Relaxed structures from a DFT study of the etch step (*Ge)(*Si)(*SiCl)SiCl + HCl(g) → (*Ge)(*Si)SiCl2 + *SiHCl (HCl breaking the Si-Si dimer bond; Ge in place of one of the site's Si neighbours) on Si(100)-(2×1), with one Cl on each dimer atom

They can include metastable forms and reference structures, such as a clean host or a free molecule. Learned potentials proposed many of the starting structures, and made any amorphous part.

A slab (Cl9GeH17Si55), relaxed in r2SCAN+rVV10 with the first 32 atoms held:
82
Lattice="10.8715 0 0 0 10.8715 0 0 0 27.5" pbc="T T F"
H 0.805 0.805 6.004
H 6.24 0.804 6
H 1.913 1.913 6.004
H 7.35 1.914 6
H 3.523 3.523 6.004
H 8.958 3.522 6
H 4.63 4.63 6.004
H 10.068 4.632 6
H 0.804 6.24 6
H 6.241 6.241 6.004
H 1.914 7.35 6
H 7.348 7.348 6.004
H 3.522 8.958 6
H 8.959 8.959 6.004
H 4.632 10.068 6
H 10.066 10.066 6.004
Si 0 0 6.927
Si 5.436 0 6.927
Si 2.718 2.718 6.927
Si 8.154 2.718 6.927
Si 0 5.436 6.927
Si 5.436 5.436 6.927
Si 2.718 8.154 6.927
Si 8.154 8.154 6.927
Si 4.077 1.359 8.286
Si 9.513 1.359 8.286
Si 1.359 4.077 8.286
Si 6.795 4.077 8.286
Si 4.077 6.795 8.286
Si 9.513 6.795 8.286
Si 1.359 9.513 8.286
Si 6.795 9.513 8.286
Si 8.132 0.022 9.643
Si 5.459 2.697 9.643
Si 10.85 2.74 9.643
Si 8.173 5.415 9.642
Si 2.696 5.456 9.643
Si 0.021 8.134 9.642
Si 5.414 8.175 9.643
Si 2.739 10.848 9.643
Si 1.359 1.358 10.923
Si 4.078 4.076 10.923
Si 6.792 6.793 10.924
Si 9.513 9.514 10.923
Si 6.796 1.359 11.079
Si 9.51 4.077 11.073
Si 1.359 6.797 11.073
Si 4.077 9.511 11.079
Si 0.001 0.001 12.248
Si 2.725 2.71 12.238
Si 5.435 5.434 12.249
Si 8.148 8.159 12.243
Si 5.436 -0.001 12.475
Si 8.157 2.718 12.476
Si 10.853 5.454 12.459
Si 2.719 8.148 12.475
Si 9.573 1.287 13.732
Si 4.014 1.425 13.723
Si 6.734 4.141 13.726
Si 4.147 6.731 13.733
Si 9.439 6.867 13.721
Si 6.858 9.447 13.727
Si 1.293 9.57 13.724
Ge 1.413 4.025 13.754
Si 2.217 0.494 14.929
Si 4.943 3.216 14.943
Si 7.651 5.938 14.94
Si 5.943 7.652 14.942
Si 10.367 8.655 14.94
Si 8.653 10.362 14.942
Si 0.491 2.183 14.966
Si 3.253 4.944 14.972
Cl 0.03 2.651 16.916
Cl 5.435 2.698 16.873
Cl 2.771 5.412 16.913
Cl 8.16 5.434 16.868
Cl 5.446 8.146 16.877
Cl 10.87 8.148 16.869
Cl 2.728 10.857 16.869
Cl 8.161 10.859 16.877
H 2.647 2.021 18.522
Cl 2.733 2.63 19.648

A slab (Cl9GeH17Si55), relaxed in r2SCAN+rVV10 with the first 32 atoms held:
82
Lattice="10.8715 0 0 0 10.8715 0 0 0 27.5" pbc="T T F"
H 0.805 0.805 6.004
H 6.24 0.804 6
H 1.913 1.913 6.004
H 7.35 1.914 6
H 3.523 3.523 6.004
H 8.958 3.522 6
H 4.63 4.63 6.004
H 10.068 4.632 6
H 0.804 6.24 6
H 6.241 6.241 6.004
H 1.914 7.35 6
H 7.348 7.348 6.004
H 3.522 8.958 6
H 8.959 8.959 6.004
H 4.632 10.068 6
H 10.066 10.066 6.004
Si 0 0 6.927
Si 5.436 0 6.927
Si 2.718 2.718 6.927
Si 8.154 2.718 6.927
Si 0 5.436 6.927
Si 5.436 5.436 6.927
Si 2.718 8.154 6.927
Si 8.154 8.154 6.927
Si 4.077 1.359 8.286
Si 9.513 1.359 8.286
Si 1.359 4.077 8.286
Si 6.795 4.077 8.286
Si 4.077 6.795 8.286
Si 9.513 6.795 8.286
Si 1.359 9.513 8.286
Si 6.795 9.513 8.286
Si 8.132 0.022 9.643
Si 5.459 2.696 9.643
Si 10.851 2.739 9.643
Si 8.173 5.415 9.641
Si 2.697 5.456 9.643
Si 0.021 8.134 9.641
Si 5.414 8.175 9.643
Si 2.739 10.848 9.643
Si 1.36 1.357 10.923
Si 4.079 4.076 10.923
Si 6.793 6.794 10.924
Si 9.513 9.514 10.923
Si 6.796 1.359 11.079
Si 9.51 4.077 11.073
Si 1.359 6.798 11.073
Si 4.077 9.512 11.079
Si 0.001 0 12.248
Si 2.726 2.709 12.238
Si 5.436 5.434 12.249
Si 8.149 8.158 12.242
Si 5.437 -0.001 12.476
Si 8.157 2.718 12.475
Si 10.853 5.454 12.458
Si 2.72 8.149 12.475
Si 9.573 1.286 13.731
Si 4.015 1.426 13.725
Si 6.734 4.141 13.727
Si 4.149 6.733 13.732
Si 9.44 6.867 13.721
Si 6.86 9.448 13.727
Si 1.294 9.57 13.725
Ge 1.414 4.026 13.753
Si 2.217 0.496 14.93
Si 4.944 3.217 14.945
Si 7.652 5.939 14.94
Si 5.945 7.653 14.942
Si 10.367 8.655 14.94
Si 8.654 10.363 14.943
Si 0.491 2.184 14.963
Si 3.254 4.945 14.97
Cl 0.029 2.653 16.913
Cl 5.434 2.7 16.875
Cl 2.77 5.416 16.909
Cl 8.159 5.434 16.869
Cl -0.001 8.151 16.87
Cl 5.447 8.151 16.875
Cl 2.724 10.86 16.873
Cl 8.161 10.859 16.877
H 2.571 1.944 18.6
Cl 2.71 2.618 19.683

A slab (Cl9GeH17Si55), relaxed in r2SCAN+rVV10 with the first 32 atoms held:
82
Lattice="10.8715 0 0 0 10.8715 0 0 0 27.5" pbc="T T F"
H 0.805 0.805 6.004
H 6.24 0.804 6
H 1.913 1.913 6.004
H 7.35 1.914 6
H 3.523 3.523 6.004
H 8.958 3.522 6
H 4.63 4.63 6.004
H 10.068 4.632 6
H 0.804 6.24 6
H 6.241 6.241 6.004
H 7.348 7.348 6.004
H 1.914 7.35 6
H 3.522 8.958 6
H 8.959 8.959 6.004
H 4.632 10.068 6
H 10.066 10.066 6.004
Si 0 0 6.927
Si 5.436 0 6.927
Si 2.718 2.718 6.927
Si 8.154 2.718 6.927
Si 0 5.436 6.927
Si 5.436 5.436 6.927
Si 2.718 8.154 6.927
Si 8.154 8.154 6.927
Si 4.077 1.359 8.286
Si 9.513 1.359 8.286
Si 1.359 4.077 8.286
Si 6.795 4.077 8.286
Si 4.077 6.795 8.286
Si 9.513 6.795 8.286
Si 1.359 9.513 8.286
Si 6.795 9.513 8.286
Si 8.137 0.018 9.64
Si 5.458 2.697 9.642
Si 10.864 2.743 9.64
Si 8.166 5.425 9.638
Si 0.026 8.13 9.648
Si 5.411 8.162 9.639
Si 2.728 10.858 9.64
Si 2.695 5.458 9.653
Si 1.372 1.377 10.944
Si 4.08 4.074 10.932
Si 6.778 6.784 10.941
Si 9.517 9.513 10.927
Si 9.542 4.114 11.044
Si 4.04 9.48 11.045
Si 6.798 1.356 11.065
Si 1.36 6.796 11.096
Si 0.012 0.003 12.247
Si 8.149 8.148 12.241
Si 2.749 2.723 12.281
Si 5.426 5.412 12.283
Si 8.208 2.74 12.4
Si 5.413 10.818 12.396
Si 10.856 5.467 12.499
Si 2.703 8.152 12.511
Si 4.014 1.315 13.677
Si 9.583 1.331 13.681
Si 6.832 4.137 13.678
Si 6.818 9.441 13.674
Ge 1.423 4.021 13.805
Si 4.157 6.731 13.768
Si 9.441 6.91 13.767
Si 1.246 9.571 13.771
Si 5.225 2.923 14.839
H 4.16 3.984 14.831
Si 8.541 10.477 14.848
Si 2.211 0.476 14.959
Si 0.486 2.172 14.985
Si 7.662 5.945 14.953
Si 5.955 7.662 14.955
Si 10.221 8.797 14.974
Si 2.799 5.422 15.195
Cl 1.437 6.844 15.843
Cl 7.993 0.151 16.75
Cl 5.678 2.469 16.771
Cl 10.855 2.646 16.921
Cl 8.155 5.422 16.882
Cl 5.458 8.171 16.885
Cl 2.742 10.852 16.885
Cl 10.317 8.676 17.041
Cl 3.395 4.836 17.081
